Relaxed surfaces of HgTeK2 (P4/mmm)

Miller indices refer to the conventional cell with roughly a = 5.8 Å, c = 12.5 Å. A slab's termination, or an adsorbate's site, needn't be the most stable one. Unless it was free, the lattice is the bulk crystal's, which may come from another functional.

A (001) slab (3 Hg, 6 K and 3 Te atoms), relaxed in r2SCAN:
12
Lattice="5.8131 0 0 0 5.8131 0 0 0 28.2721" pbc="T T F"
Hg 1.14 2.741 8.196
K 3.028 5.621 8.196
Te 0.084 0.196 10.034
K 0.049 3.118 11.993
K 2.982 0.246 12.143
Hg 0.087 0.219 14.15
Te 2.951 3.144 14.151
K 0.042 3.137 16.159
K 2.992 0.226 16.309
Te 0.1 0.246 18.269
Hg 3.362 1.305 20.107
K 0.484 3.19 20.104

A (001) slab (3 Hg, 6 K and 3 Te atoms), relaxed in r2SCAN with the first 4 atoms held:
12
Lattice="5.8131 0 0 0 5.8131 0 0 0 26.1677" pbc="T T F"
K 2.907 0 12.077
K 0 2.907 12.077
Hg 0 0 14.136
Te 2.907 2.907 14.136
K 2.907 0 7.947
K 0 2.907 7.947
Te 0 0 9.729
Hg 2.907 2.907 10.042
K 2.907 0 16.278
K 0 2.907 16.278
Te 0 0 17.875
Hg 2.907 2.907 18.396

A (102) slab (18 Hg, 36 K and 18 Te atoms), relaxed in r2SCAN with the first 28 atoms held:
72
Lattice="11.6263 0 0 0 17.2269 0 0 0 28.4289" pbc="T T F"
K 2.907 4.69 12.07
K 8.72 4.69 12.07
Hg 0 13.304 12.07
Hg 5.813 13.304 12.07
Hg 2.907 1.176 12.794
Hg 8.72 1.176 12.794
K 0 9.823 12.825
K 5.813 9.823 12.825
K 2.907 14.823 13.459
K 8.72 14.823 13.459
Te 0 6.374 13.61
Te 5.813 6.374 13.61
K 0 2.729 14.214
K 5.813 2.729 14.214
Te 2.907 11.342 14.214
Te 8.72 11.342 14.214
Te 0 16.31 14.819
Te 5.813 16.31 14.819
K 2.907 7.861 14.97
K 8.72 7.861 14.97
Hg 2.907 4.281 15.635
Hg 8.72 4.281 15.635
K 0 12.861 15.604
K 5.813 12.861 15.604
K 2.907 0.767 16.359
K 8.72 0.767 16.359
Hg 0 9.38 16.359
Hg 5.813 9.38 16.359
Hg 0.094 17.219 7.732
K 2.877 9.078 7.766
Hg 8.612 5.118 8.46
K 0.027 13.72 8.565
K 5.839 13.725 8.595
Hg 2.327 5.109 8.65
K 3.09 1.502 9.05
K 8.747 1.542 9.065
Te 5.715 10.183 9.326
Te 0.12 10.254 9.349
Te 2.924 15.346 9.898
Te 8.762 15.323 9.91
Hg 8.384 8.275 9.968
K 5.614 6.438 10.073
K 11.407 6.802 10.149
Te 0.15 3.106 10.223
Te 5.884 2.953 10.521
K 8.748 11.723 10.583
K 2.916 11.867 10.734
Hg 2.836 8.249 11.194
K 0.029 16.844 11.314
K 5.844 16.774 11.305
K 5.842 5.84 17.115
K 0.031 5.91 17.124
Hg 8.649 14.435 17.235
K 8.729 10.818 17.695
K 2.935 10.961 17.846
Te 0.071 2.504 17.908
Te 5.963 2.351 18.205
K 5.594 15.882 18.28
K 11.427 16.246 18.356
Te 8.738 7.338 18.531
Te 2.949 7.361 18.519
Hg 2.57 14.41 18.461
Te 5.933 12.43 19.079
Te 11.529 12.501 19.102
K 2.934 3.915 19.364
K 8.903 3.955 19.379
Hg 8.14 0.348 19.778
K 0.026 8.959 19.834
K 5.84 8.964 19.864
Hg 2.799 0.34 19.969
Hg 5.908 5.465 20.697
K 8.69 13.606 20.663

A (101) slab (12 Hg, 24 K and 12 Te atoms), relaxed in r2SCAN with the first 20 atoms held:
48
Lattice="11.6263 0 0 0 13.9782 0 0 0 26.1332" pbc="T T F"
K 0 12.224 11.279
K 5.813 12.224 11.279
Te 0 5.438 11.372
Te 5.813 5.438 11.372
Hg 2.907 0.24 12.191
Hg 8.72 0.24 12.191
K 2.907 7.271 12.21
K 8.72 7.271 12.21
K 0 2.154 13.067
K 5.813 2.154 13.067
Hg 0 9.143 13.067
Hg 5.813 9.143 13.067
Hg 2.907 4.068 13.942
Hg 8.72 4.068 13.942
K 2.907 11.015 13.923
K 8.72 11.015 13.923
Te 0 12.848 14.761
Te 5.813 12.848 14.761
K 0 6.062 14.854
K 5.813 6.062 14.854
Hg 0 11.654 7.708
K 0 4.225 8.227
K 2.981 13.388 8.579
K 8.646 13.388 8.579
Hg 2.886 6.505 8.805
Hg 8.74 6.505 8.805
Te 0 1.121 9.409
Te 5.813 1.095 9.585
K 5.813 8.537 9.56
K 0 8.589 9.569
K 3.229 3.289 10.311
K 8.397 3.289 10.311
Te 2.908 10.334 10.382
Te 8.718 10.334 10.382
K 2.584 1.019 15.822
K 9.042 1.019 15.822
Te 2.905 7.952 15.752
Te 8.721 7.952 15.752
Te 0 3.213 16.548
K 0 9.749 16.573
K 5.813 9.697 16.564
Te 5.813 3.187 16.724
Hg 2.927 11.782 17.328
Hg 8.699 11.782 17.328
K 2.832 4.899 17.554
K 8.794 4.899 17.554
K 5.813 0.083 17.906
Hg 5.813 6.633 18.425
